Relaxed surfaces of NiSiGe (F-43m)

Miller indices refer to the conventional cell with roughly a = 5.5 Å. A slab's termination, or an adsorbate's site, needn't be the most stable one. Unless it was free, the lattice is the bulk crystal's, which may come from another functional.

A (111) slab (3 Ge, 3 Ni and 3 Si atoms), relaxed in RPBE with the first 5 atoms held:
9
Lattice="3.9942 0 0 -1.9971 3.459 0 0 0 22.1331" pbc="T T F"
Si 1.997 1.153 5.877
Ni 0 0 6.577
Ge 0 2.306 7.364
Si 0 0 9.001
Ni 0 2.306 9.817
Ge 1.997 1.153 10.62
Si 0 2.306 12.316
Ni 1.997 1.153 13.004
Ge 0 0 13.862

A (111) slab with H added as an adsorbate (9 Ge, 1 H, 9 Ni and 9 Si atoms), relaxed in RPBE with the first 15 atoms held:
28
Lattice="0 6.9181 0 -5.9912 3.459 0 0 0 22.1331" pbc="T T F"
Ge 0 0 5.761
Ge -1.997 3.459 5.761
Ge -3.994 6.918 5.761
Ni -1.997 1.153 6.621
Ni -3.994 4.612 6.621
Ni 0 4.612 6.621
Si -3.994 2.306 7.31
Si 0 2.306 7.31
Si -1.997 5.765 7.31
Ge -1.997 1.153 9.001
Ge -3.994 4.612 9.001
Ge 0 4.612 9.001
Ni -3.994 2.306 9.817
Ni 0 2.306 9.817
Ni -1.997 5.765 9.817
Si 0 0 10.655
Si -1.998 3.46 10.655
Si -3.994 6.918 10.655
Ge -0.005 2.309 12.295
Ge -1.994 5.768 12.295
Ge -3.995 9.22 12.295
Ni -1.996 3.458 13.025
Ni -3.995 6.921 13.024
Ni -0.003 6.917 13.024
Si -1.998 1.153 13.784
Si -3.995 4.612 13.825
Si -0.001 4.613 13.784
H -3.994 4.612 15.333

A (111) slab with H added as an adsorbate (9 Ge, 1 H, 9 Ni and 9 Si atoms), relaxed in RPBE with the first 15 atoms held:
28
Lattice="0 6.9181 0 -5.9912 3.459 0 0 0 22.1331" pbc="T T F"
Ge 0 0 5.761
Ge -1.997 3.459 5.761
Ge -3.994 6.918 5.761
Ni -1.997 1.153 6.621
Ni -3.994 4.612 6.621
Ni 0 4.612 6.621
Si -3.994 2.306 7.31
Si 0 2.306 7.31
Si -1.997 5.765 7.31
Ge -1.997 1.153 9.001
Ge -3.994 4.612 9.001
Ge 0 4.612 9.001
Ni -3.994 2.306 9.817
Ni 0 2.306 9.817
Ni -1.997 5.765 9.817
Si -1.992 3.456 10.65
Si -3.989 6.915 10.65
Si -0.006 0.003 10.677
Ge -4.07 2.35 12.252
Ge -5.985 5.752 12.272
Ge -1.983 5.766 12.272
Ni -1.999 3.439 13.046
Ni -3.977 6.93 13.046
Ni -0.019 0.011 13.175
Si -2.061 1.19 13.778
Si -3.939 4.613 13.803
Si -5.964 8.023 13.803
H -0.831 0.48 14.604
